Relaxed surfaces of RuPdTe4 (P21/c)

Miller indices refer to the conventional cell with roughly a = 6.5 Å, b = 6.5 Å, c = 6.5 Å, beta = 89.6°. A slab's termination, or an adsorbate's site, needn't be the most stable one. Unless it was free, the lattice is the bulk crystal's, which may come from another functional.

A (100) slab (4 Pd, 4 Ru and 16 Te atoms), relaxed in RPBE with the first 12 atoms held:
24
Lattice="6.6258 0 0 0 6.6611 0 0 0 26.0679" pbc="T T F"
Te 5.876 0.824 10.402
Te 2.563 2.506 10.402
Pd 3.365 0 11.306
Pd 0.052 3.331 11.306
Te 4.167 4.155 12.21
Te 0.854 5.837 12.21
Te 4.298 0.884 13.858
Te 0.985 2.446 13.858
Ru 0.104 0 14.63
Ru 3.417 3.331 14.63
Te 5.849 4.215 15.402
Te 2.536 5.777 15.402
Te 4.315 0.941 7.2
Te 1.002 2.39 7.2
Ru 0.022 0.064 8.121
Ru 3.335 3.267 8.121
Te 5.799 4.211 8.556
Te 2.486 5.78 8.556
Te 6.179 0.779 17.206
Te 2.866 2.551 17.206
Pd 0.352 3.416 17.845
Pd 3.665 6.576 17.845
Te 4.586 4.254 18.894
Te 1.273 5.738 18.894

A (100) slab (4 Pd, 4 Ru and 16 Te atoms), relaxed in RPBE with the first 16 atoms held:
24
Lattice="6.6258 0 0 0 6.6611 0 0 0 26.0679" pbc="T T F"
Te 4.586 4.254 5.924
Te 1.273 5.738 5.924
Pd 0.352 3.416 6.973
Pd 3.665 6.576 6.973
Te 6.179 0.779 7.612
Te 2.866 2.551 7.612
Te 5.849 4.215 9.416
Te 2.536 5.777 9.416
Ru 0.104 0 10.188
Ru 3.417 3.331 10.188
Te 4.298 0.884 10.96
Te 0.985 2.446 10.96
Te 4.167 4.155 12.608
Te 0.854 5.837 12.608
Pd 3.365 0 13.512
Pd 0.052 3.331 13.512
Te 5.898 0.826 14.388
Te 2.585 2.505 14.388
Te 5.818 4.212 16.239
Te 2.505 5.78 16.239
Ru 0.042 0.065 16.673
Ru 3.355 3.265 16.673
Te 4.336 0.942 17.593
Te 1.023 2.388 17.593

A (100) slab with CO added as an adsorbate (1 C, 1 O, 4 Pd, 4 Ru and 16 Te atoms), relaxed in RPBE with the first 16 atoms held:
26
Lattice="6.6258 0 0 0 6.6611 0 0 0 26.0679" pbc="T T F"
Te 4.586 4.254 5.924
Te 1.273 5.738 5.924
Pd 0.352 3.416 6.973
Pd 3.665 6.576 6.973
Te 6.179 0.779 7.612
Te 2.866 2.551 7.612
Te 5.849 4.215 9.416
Te 2.536 5.777 9.416
Ru 0.104 0 10.188
Ru 3.417 3.331 10.188
Te 4.298 0.884 10.96
Te 0.985 2.446 10.96
Te 4.167 4.155 12.608
Te 0.854 5.837 12.608
Pd 3.365 0 13.512
Pd 0.052 3.331 13.512
Te 5.923 0.805 14.362
Te 2.574 2.502 14.378
Te 5.814 4.158 16.17
Te 2.548 5.784 16.171
Ru 3.347 3.266 16.662
Ru 0.072 6.659 16.892
Te 4.262 0.947 17.643
Te 1.015 2.463 17.633
C 0.344 6.107 18.659
O 0.492 5.769 19.763
